Relaxed point defects in ScTi8N11 (C2/m)

Each is one defect in a periodic cell, named by the atoms that it adds and removes. Nearby atoms may have rearranged, and its site needn't be the most stable one. Unless it was free, the lattice is the bulk crystal's, which may come from another functional.

One interstitial He atom (HeN22Sc2Ti16), relaxed in r2SCAN with the lattice free:
41
Lattice="0.0006 5.9759 -0.0008 -1.9447 -0.0012 7.2579 7.8576 -4.4821 7.0867" pbc="T T T"
Sc 0.038 -0.017 0.036
Sc 0.04 2.967 0.036
N 1.191 -0.017 1.894
N 1.198 2.967 1.897
Ti 0.178 1.474 2.678
Ti 0.178 4.468 2.683
Ti 2.657 -0.018 3.171
Ti 2.647 2.968 3.174
N -0.94 -0.018 3.662
N -0.942 2.967 3.662
N 1.587 1.478 4.31
N 1.591 4.461 4.314
N 4.052 -0.021 4.775
N 4.084 2.967 4.819
Ti 0.52 -0.018 5.416
Ti 0.518 2.971 5.412
Ti 3.111 -1.52 5.911
Ti 3.111 1.482 5.912
N -0.716 1.475 6.165
N -0.715 4.464 6.163
He 5.428 -0.02 6.495
N 1.944 -0.022 6.719
N 1.942 2.965 6.717
N 4.014 -1.517 7.678
N 4.015 1.482 7.676
N 6.681 -3.007 8.241
N 6.706 -0.021 8.28
Ti 2.846 -0.022 8.458
Ti 2.838 2.967 8.466
Ti 5.443 -1.519 8.99
Ti 5.441 1.476 8.991
N 1.881 -1.515 9.57
N 1.881 1.477 9.57
N 4.377 -3.009 10.084
N 4.38 -0.02 10.085
Ti 3.312 -1.516 11.205
Ti 3.313 1.475 11.205
Ti 5.79 -3.009 11.728
Ti 5.787 -0.022 11.727
N 4.775 -1.518 12.494
N 4.775 1.478 12.493
